Relaxed point defects in MnNi27O28 (C2/m)

Each is one defect in a periodic cell, named by the atoms that it adds and removes. Nearby atoms may have rearranged, and its site needn't be the most stable one. Unless it was free, the lattice is the bulk crystal's, which may come from another functional.

One Ni vacancy (Mn2Ni53O56, net moment 6 μB), relaxed in r2SCAN+U:
111
Lattice="-3.4251 0 -9.6676 -10.2734 0 0.0002 -17.9784 10.3804 0.0004" pbc="T T T"
Ni -11.121 1.476 -9.661
Ni -13.693 2.981 -9.666
Ni -11.124 4.441 -9.666
Ni -16.265 4.453 -9.661
Ni -23.967 5.932 -9.663
Ni -18.833 5.935 -9.664
Ni -29.1 8.904 -9.66
Mn -8.598 0 -9.616
Ni -16.265 1.498 -9.636
Ni -23.97 8.883 -9.637
O -12.176 -0.001 -8.602
O -9.334 1.472 -8.589
O -27.312 8.91 -8.588
O -14.544 1.485 -8.462
O -17.115 2.966 -8.457
O -11.975 2.951 -8.465
O -19.693 4.438 -8.461
O -14.549 4.451 -8.46
O -22.254 5.928 -8.462
O -17.126 5.944 -8.459
O -24.821 7.417 -8.455
O -19.68 7.427 -8.467
O -22.249 8.895 -8.462
O -6.784 0.001 -8.421
Ni -17.982 4.451 -7.254
Ni -20.538 5.927 -7.251
Ni -15.414 5.939 -7.251
Ni -5.127 0 -7.214
Ni -12.793 1.471 -7.229
Ni -7.735 1.454 -7.227
Ni -10.278 2.9 -7.239
Ni -15.41 2.972 -7.239
Ni -12.834 4.443 -7.248
Ni -23.113 7.408 -7.24
Ni -17.985 7.48 -7.239
Ni -25.713 8.928 -7.226
Ni -20.498 8.906 -7.229
O -8.565 2.961 -6.059
O -11.122 4.458 -6.055
O -18.828 5.921 -6.056
O -16.27 7.42 -6.058
O -8.448 0 -5.977
O -3.414 0 -6.042
O -5.973 1.5 -6.036
O -11.181 1.57 -5.983
O -13.705 2.972 -6.044
O -16.268 4.454 -6.042
O -13.699 5.927 -6.04
O -21.41 7.408 -6.044
O -18.886 8.809 -5.983
O -23.952 8.881 -6.035
Ni -11.941 0 -4.899
Ni -9.435 1.448 -4.903
Ni -27.414 8.933 -4.902
Ni -6.833 0 -4.825
Ni -14.542 1.486 -4.834
Ni -11.988 2.978 -4.828
Ni -6.853 2.965 -4.841
Ni -14.556 4.449 -4.837
Ni -9.417 4.441 -4.846
Ni -17.126 5.94 -4.844
Ni -11.984 5.93 -4.838
Ni -24.831 7.418 -4.839
Ni -19.693 7.4 -4.829
Ni -22.246 8.894 -4.835
O -10.283 0 -3.629
O -5.125 0 -3.613
O -12.852 1.477 -3.595
O -7.708 1.5 -3.628
O -15.403 2.962 -3.612
O -10.267 2.974 -3.621
O -17.977 4.453 -3.634
O -12.847 4.455 -3.616
O -20.551 5.925 -3.618
O -15.409 5.928 -3.632
O -23.107 7.418 -3.613
O -17.973 7.406 -3.62
O -25.686 8.88 -3.627
O -20.557 8.903 -3.596
Ni -8.569 0 -2.464
Ni -11.126 1.499 -2.451
Ni -18.831 8.882 -2.452
Ni -3.422 0 -2.439
Ni -6.01 1.485 -2.433
Ni -13.694 2.974 -2.423
Ni -8.56 2.971 -2.435
Ni -11.127 4.447 -2.418
Ni -16.269 4.45 -2.423
Ni -18.832 5.929 -2.421
Ni -13.7 5.934 -2.42
Ni -21.397 7.406 -2.424
Ni -16.266 7.41 -2.434
Ni -23.989 8.895 -2.432
O -6.909 0 -1.255
O -4.308 1.39 -1.154
O -9.43 1.485 -1.215
O -11.996 2.957 -1.205
O -6.852 2.961 -1.219
O -14.549 4.445 -1.213
O -9.416 4.45 -1.206
O -17.121 5.929 -1.207
O -11.98 5.937 -1.212
O -19.7 7.425 -1.207
O -14.558 7.417 -1.216
O -17.136 8.896 -1.215
O -22.287 8.99 -1.154
O -1.619 0 -1.142
Mn -0.011 0 -0.01
Ni -15.402 2.988 -0.009
Ni -17.973 7.397 0.001
Ni -12.833 7.394 -0.008
